Relaxed structures: P21/c SrNb2O6(010) on F-43m AlAs(110)

1 cell of SrNb2O6(010) on 4 of AlAs(110), with [100] along [1-10]; the film is strained by +4.3% and +2.9% in the plane and −3.2% along its normal. The learned potential PET-MAD placed the film on the substrate, for up to three pairs of terminations. DFT then relaxed up to 6 Å on each side of the interface, with the rest of the substrate held and the rest of the film rigid, and the same atoms of each slab alone.

The interface (36 Al, 36 As, 28 Nb, 84 O and 14 Sr atoms), relaxed in r2SCAN+rVV10:
198
Lattice="8.0146 0 0 0 11.3344 0 0 0 50.4" pbc="T T F"
As 2 4.08 7.182
As 6.007 4.08 7.182
As 2 9.747 7.182
As 6.007 9.747 7.182
Al 4.004 5.238 7.861
Al 8.011 5.238 7.861
Al 4.004 10.906 7.861
Al 8.011 10.906 7.861
Al 2.004 2.849 9.303
Al 6.012 2.849 9.303
Al 2.004 8.516 9.303
Al 6.012 8.516 9.303
As -0.001 1.425 9.417
As 4.007 1.425 9.417
As -0.001 7.093 9.417
As 4.007 7.093 9.417
As 2.005 4.222 11.38
As 6.012 4.222 11.38
Al 0.002 5.653 11.42
Al 4.009 5.653 11.42
As 2.005 9.889 11.38
As 6.012 9.889 11.38
Al 0.002 11.32 11.42
Al 4.009 11.32 11.42
As 0 1.417 13.403
As 4.007 1.417 13.403
Al 2.004 2.834 13.403
Al 6.011 2.834 13.403
As 0 7.084 13.403
As 4.007 7.084 13.403
Al 2.004 8.501 13.403
Al 6.011 8.501 13.403
Al 0 0 15.406
Al 4.007 0 15.406
As 2.004 4.25 15.406
As 6.011 4.25 15.406
Al 0 5.667 15.406
Al 4.007 5.667 15.406
As 2.004 9.918 15.406
As 6.011 9.918 15.406
As 0 1.417 17.41
As 4.007 1.417 17.41
Al 2.004 2.834 17.41
Al 6.011 2.834 17.41
As 0 7.084 17.41
As 4.007 7.084 17.41
Al 2.004 8.501 17.41
Al 6.011 8.501 17.41
Al 3.96 0.007 19.448
As 2.025 4.266 19.401
As 6.038 4.269 19.369
Al 0.022 5.667 19.405
Al 4.031 5.657 19.374
As 1.965 9.894 19.423
As 5.982 9.922 19.416
Al 7.997 0.021 19.458
As 3.968 1.504 21.431
Al 5.963 2.872 21.355
As 4.014 7.059 21.39
Al 1.993 8.428 21.408
Al 6.073 8.455 21.389
As 8.012 1.511 21.472
Al 1.948 2.939 21.455
As 8.006 6.991 21.46
Al 3.738 5.272 22.971
As 2.364 9.955 23.198
As 6.39 10.006 23.181
Al 4.39 11.275 23.287
Al 7.623 5.577 23.434
Al 0.43 11.311 23.363
As 5.714 4.026 23.491
As 1.727 4.15 23.661
O 1.254 7.885 24.74
O 4.967 8.022 24.893
O 4.667 0.103 25.062
O 0.823 0.155 25.105
O 7.283 6.239 25.078
Nb 1.351 9.63 25.736
Nb 5.414 9.679 25.708
Nb 5.472 6.403 25.919
Sr 7.339 2.829 25.958
Nb 1.452 6.437 25.953
Sr 3.256 1.911 26.121
O 3.344 6.279 26.102
O 7.209 9.39 26.064
O 3.075 9.493 26.332
O 5.56 4.625 26.635
O 0.877 4.722 26.721
O 5.475 2.032 27.35
O 1.122 7.6 27.299
O 1.112 2.077 27.377
O 5.692 7.384 27.376
O 5.426 10.439 27.683
O 1 10.511 27.711
O 3.279 3.736 27.932
O 3.288 0.762 28.46
Nb 1.525 3.928 28.457
Nb 5.381 3.926 28.518
Sr 3.335 7.716 28.451
Nb 5.127 0.675 28.692
Sr 7.335 8.692 28.698
Nb 1.056 0.701 28.759
O 7.231 3.908 28.751
O 7.271 0.801 29.213
O 4.9 5.557 29.346
O 1.693 5.566 29.394
O 1.458 2.605 29.844
O 5.056 2.57 29.824
O 1.506 8.287 30.079
O 5.047 8.291 30.084
O 1.667 11.232 30.532
O 7.292 6.587 30.576
O 4.944 11.254 30.583
Sr 7.296 2.859 31.139
Nb 1.026 6.424 31.096
O 7.26 9.6 31.142
Nb 5.14 6.407 31.164
Nb 5.437 9.615 31.438
Sr 3.283 1.826 31.461
O 3.318 6.42 31.461
Nb 1.538 9.592 31.503
O 5.634 4.764 32.014
O 3.284 9.431 32.029
O 0.898 4.785 32.065
O 1.057 7.734 32.52
O 5.532 7.728 32.519
O 1.059 2.068 32.785
O 5.53 2.062 32.785
O 0.893 10.456 33.234
O 3.285 3.767 33.273
O 5.638 10.431 33.287
O 3.318 0.748 33.844
Nb 1.539 3.925 33.8
Sr 3.282 7.496 33.843
Nb 5.436 3.948 33.864
Nb 5.141 0.739 34.139
Nb 1.025 0.757 34.207
O 7.259 3.932 34.161
Sr 7.296 8.526 34.162
O 7.293 0.926 34.73
O 4.941 5.588 34.72
O 1.667 5.563 34.772
O 1.508 2.618 35.222
O 5.043 2.625 35.218
O 1.506 8.287 35.486
O 5.047 8.291 35.49
O 1.667 11.232 35.939
O 7.292 6.587 35.982
O 4.944 11.254 35.99
Sr 7.296 2.859 36.546
Nb 1.026 6.424 36.503
O 7.26 9.6 36.548
Nb 5.14 6.407 36.57
Nb 5.437 9.615 36.845
Sr 3.283 1.826 36.867
O 3.318 6.42 36.867
Nb 1.538 9.592 36.91
O 5.634 4.764 37.42
O 3.284 9.431 37.435
O 0.898 4.785 37.471
O 1.057 7.734 37.926
O 5.532 7.728 37.925
O 1.091 2.078 38.213
O 5.476 2.064 38.212
O 0.888 10.498 38.637
O 3.283 3.801 38.717
O 5.634 10.459 38.683
Nb 1.509 3.932 39.215
Nb 5.404 3.957 39.266
Sr 3.3 7.367 39.257
O 3.321 0.779 39.472
O 7.251 3.92 39.516
Nb 5.204 0.728 39.591
Nb 0.985 0.764 39.648
Sr 7.333 8.44 39.556
O 7.243 1.006 40.064
O 5.042 5.592 40.143
O 1.561 5.543 40.184
O 1.452 2.67 40.695
O 5.057 2.699 40.698
O 5.076 8.443 40.68
O 1.632 8.502 40.656
O 1.408 0.06 41.483
O 5.113 0.062 41.493
O 7.335 6.603 41.468
Sr 7.268 3.283 41.9
Sr 3.253 1.568 41.964
Nb 1.113 6.337 42.046
O 3.276 6.459 42.005
O 7.277 9.657 41.981
Nb 5.147 6.346 42.063
Nb 5.414 9.483 42.116
Nb 1.549 9.49 42.155
O 3.305 9.827 42.698
O 0.913 4.817 42.933
O 5.541 4.823 42.891
O 1.159 7.936 43.21
O 5.404 7.921 43.233

The strained slab of P21/c SrNb2O6(010) alone (28 Nb, 84 O and 14 Sr atoms), relaxed in r2SCAN+rVV10:
126
Lattice="8.0146 0 0 0 11.3344 0 0 0 32" pbc="T T F"
O 1.417 8.115 6.785
O 5.186 8.126 6.763
O 1.647 11.227 7.081
O 5.04 11.223 7.132
O 7.274 6.23 7.299
Nb 1.016 6.564 7.828
Nb 5.164 6.567 7.87
Nb 5.435 9.694 7.949
Sr 7.323 3.105 8.027
O 3.298 6.374 7.986
O 7.304 9.577 8.001
Nb 1.454 9.704 7.966
Sr 3.306 1.449 8.109
O 1.134 4.663 8.539
O 5.482 4.661 8.527
O 3.245 9.437 8.54
O 1.11 2.04 9.308
O 5.509 2.022 9.306
O 0.938 7.554 9.324
O 5.478 7.614 9.305
O 1.005 10.493 9.826
O 3.335 3.702 9.928
O 5.548 10.448 9.868
Nb 1.579 3.945 10.351
Nb 5.377 3.982 10.411
Sr 3.242 7.63 10.448
O 3.325 0.769 10.478
O 7.26 3.931 10.546
Nb 5.173 0.75 10.738
Sr 7.274 8.662 10.747
Nb 1.052 0.771 10.796
O 7.292 0.891 11.284
O 4.943 5.584 11.32
O 1.672 5.544 11.37
O 1.473 2.618 11.783
O 5.105 2.629 11.786
O 1.503 8.307 12.079
O 5.044 8.311 12.083
O 1.664 11.252 12.532
O 7.29 6.607 12.575
O 4.941 11.275 12.582
Sr 7.293 2.879 13.139
Nb 1.023 6.444 13.096
O 7.257 9.621 13.141
Nb 5.138 6.428 13.163
Nb 5.434 9.636 13.437
Sr 3.28 1.847 13.46
O 3.315 6.44 13.46
Nb 1.535 9.613 13.502
O 5.631 4.784 14.013
O 3.282 9.452 14.028
O 0.895 4.805 14.064
O 5.529 7.749 14.518
O 1.054 7.754 14.519
O 1.056 2.088 14.784
O 5.528 2.082 14.784
O 0.89 10.476 15.234
O 3.282 3.787 15.272
O 5.635 10.452 15.286
O 3.316 0.769 15.843
Nb 1.536 3.945 15.799
Sr 3.28 7.517 15.843
Nb 5.433 3.968 15.864
Nb 5.139 0.76 16.139
Nb 1.022 0.777 16.206
O 7.256 3.952 16.161
Sr 7.293 8.546 16.162
O 7.29 0.947 16.729
O 4.938 5.608 16.72
O 1.665 5.584 16.771
O 1.506 2.638 17.222
O 5.041 2.645 17.218
O 1.503 8.307 17.485
O 5.044 8.311 17.49
O 1.664 11.252 17.938
O 7.29 6.607 17.982
O 4.941 11.275 17.989
Sr 7.293 2.879 18.545
Nb 1.023 6.444 18.502
O 7.257 9.621 18.547
Nb 5.138 6.428 18.569
Nb 5.434 9.636 18.844
Sr 3.28 1.847 18.866
O 3.315 6.44 18.866
Nb 1.535 9.613 18.909
O 5.631 4.784 19.42
O 3.282 9.452 19.435
O 0.895 4.805 19.47
O 5.529 7.749 19.924
O 1.054 7.754 19.925
O 1.088 2.099 20.213
O 5.473 2.084 20.211
O 0.885 10.518 20.636
O 3.28 3.822 20.716
O 5.632 10.48 20.682
Nb 1.506 3.952 21.214
Nb 5.401 3.977 21.266
Sr 3.297 7.388 21.256
O 3.318 0.799 21.471
O 7.248 3.94 21.516
Nb 5.201 0.749 21.591
Nb 0.982 0.784 21.648
Sr 7.33 8.461 21.556
O 7.24 1.026 22.063
O 5.039 5.612 22.143
O 1.558 5.563 22.183
O 1.45 2.69 22.694
O 5.055 2.719 22.698
O 1.629 8.523 22.655
O 5.073 8.463 22.679
O 1.405 0.08 23.482
O 5.11 0.082 23.492
O 7.333 6.624 23.468
Sr 7.265 3.303 23.899
Sr 3.25 1.589 23.963
Nb 1.11 6.358 24.045
O 3.273 6.479 24.004
O 7.274 9.678 23.98
Nb 5.144 6.366 24.062
Nb 5.411 9.503 24.116
Nb 1.546 9.51 24.154
O 3.303 9.847 24.698
O 0.91 4.837 24.933
O 5.538 4.843 24.89
O 5.401 7.941 25.232
O 1.156 7.956 25.209
